Relaxed point defects in Fe3Co (P4/mmm)

Each is one defect in a periodic cell, named by the atoms that it adds and removes. Nearby atoms may have rearranged, and its site needn't be the most stable one. Unless it was free, the lattice is the bulk crystal's, which may come from another functional.

Ti in place of one Fe atom (Co16Fe47Ti, net moment 153 μB), relaxed in r2SCAN:
64
Lattice="0 8.043 -5.6675 8.043 0 -5.6675 0 -8.043 -5.6675" pbc="T T T"
Fe 6.031 -0.002 -12.749
Co 2.041 2.011 -11.354
Fe 4.021 -4.019 -11.334
Co 2.013 -2.012 -11.334
Co 6.03 -2.01 -11.334
Fe 4.022 -0.002 -11.334
Co 6.033 2.011 -11.333
Fe 6.026 -4.011 -9.918
Fe 4.022 -2.011 -9.918
Fe 2.017 -0.01 -9.918
Fe 6.032 0 -9.918
Fe 4.026 2.011 -9.918
Fe 6.032 4.022 -9.918
Fe 6.026 8.033 -9.918
Co 6.002 -6.032 -8.483
Fe 4.021 -4.019 -8.502
Co 2.013 -2.012 -8.502
Co 6.03 -2.01 -8.502
Fe 0 -0.02 -8.482
Fe 4.022 -0.002 -8.502
Co 2.041 2.011 -8.483
Co 6.033 2.011 -8.503
Fe 0 4.041 -8.482
Fe 4.022 4.024 -8.502
Co 6.03 6.031 -8.502
Fe 4.022 -6.032 -7.084
Fe 2.012 -4.019 -7.087
Fe 6.031 -4.019 -7.082
Fe 0 -2.011 -7.084
Fe 4.022 -2.011 -7.084
Fe 2.012 -0.002 -7.082
Fe 6.031 -0.002 -7.087
Fe 0 2.011 -7.071
Fe 4.022 2.011 -7.084
Fe 2.012 4.024 -7.082
Fe 6.031 4.024 -7.087
Fe 4.022 6.032 -7.084
Fe 0 -4.002 -5.687
Fe 4.022 -4.019 -5.667
Co 2.013 -2.01 -5.667
Co 6.03 -2.012 -5.667
Fe 0 0 -5.664
Fe 4.021 -0.002 -5.667
Co 2.01 2.011 -5.665
Co 6.002 2.011 -5.686
Fe 0 4.022 -5.664
Ti 0 -6.032 -4.251
Fe 2.017 -4.011 -4.251
Fe 0 -2.012 -4.251
Fe 4.022 -2.011 -4.251
Fe 2.011 0 -4.251
Fe 0 2.011 -4.251
Fe 4.017 2.011 -4.251
Fe 2.011 4.022 -4.251
Fe 0 6.033 -4.251
Co 2.013 -2.01 -2.834
Fe 0 0 -2.837
Fe 4.021 -0.002 -2.834
Co 2.01 2.011 -2.836
Fe 0 4.022 -2.837
Fe 0 -2.011 -1.417
Fe 2.012 -0.002 -1.419
Fe 0 2.011 -1.431
Fe 0 -0.02 -0.019

Ti in place of one Co atom (Co15Fe48Ti, net moment 153.6 μB), relaxed in r2SCAN:
64
Lattice="0 8.043 -5.6675 8.043 0 -5.6675 0 -8.043 -5.6675" pbc="T T T"
Fe 8.001 2.011 -15.554
Fe 8.039 -0.004 -14.165
Fe 6.03 -4.018 -12.751
Fe 4.025 -2.013 -12.751
Fe 8.04 -2.008 -12.751
Fe 6.035 -0.003 -12.751
Co 6.032 -2.011 -11.335
Fe 4.018 0.003 -11.335
Co 6.039 2.011 -11.335
Fe 6.03 -4.018 -9.919
Fe 4.025 -2.013 -9.919
Fe 8.04 -2.008 -9.919
Fe 2.011 -0.042 -9.887
Fe 6.035 -0.003 -9.919
Fe 4.064 2.011 -9.887
Fe 6.035 4.025 -9.919
Fe 2.011 4.064 -9.887
Fe 8.04 6.03 -9.919
Co 6.032 -6.032 -8.501
Fe 4.025 -4.018 -8.505
Fe 8.039 -4.018 -8.498
Co 2.011 -2.011 -8.501
Co 6.032 -2.011 -8.501
Fe 4.025 -0.004 -8.498
Fe 8.039 -0.004 -8.505
Co 2.011 2.011 -8.49
Co 6.032 2.011 -8.501
Fe 4.025 4.025 -8.498
Fe 8.039 4.025 -8.505
Co 6.032 6.032 -8.501
Fe 4.025 8.039 -8.505
Fe 4.064 -6.032 -7.116
Fe 2.011 -3.979 -7.116
Fe 6.035 -4.018 -7.084
Fe 4.025 -2.008 -7.084
Fe 8.04 -2.013 -7.084
Fe 2.011 0.001 -7.081
Fe 6.03 -0.003 -7.084
Fe 0.001 2.011 -7.081
Fe 4.02 2.011 -7.081
Fe 8.001 2.011 -7.116
Fe 2.011 4.02 -7.081
Fe 0.003 -8.04 -5.668
Ti 2.011 -6.032 -5.668
Fe 0.003 -4.025 -5.668
Fe 4.018 -4.025 -5.668
Co 2.011 -2.004 -5.668
Co 6.032 -2.011 -5.668
Fe -0.001 -0.001 -5.668
Fe 4.022 -0.001 -5.668
Co 2.011 2.011 -5.668
Co 6.025 2.011 -5.668
Fe -0.001 4.022 -5.668
Fe 4.022 4.022 -5.668
Co 2.011 6.025 -5.668
Fe 4.025 -2.008 -4.251
Fe 2.011 0.001 -4.254
Fe 6.03 -0.003 -4.251
Fe 0.001 2.011 -4.254
Fe 4.02 2.011 -4.254
Fe 2.011 4.02 -4.254
Co 2.011 -2.011 -2.834
Co 2.011 2.011 -2.845
Fe 2.011 -0.042 -1.448
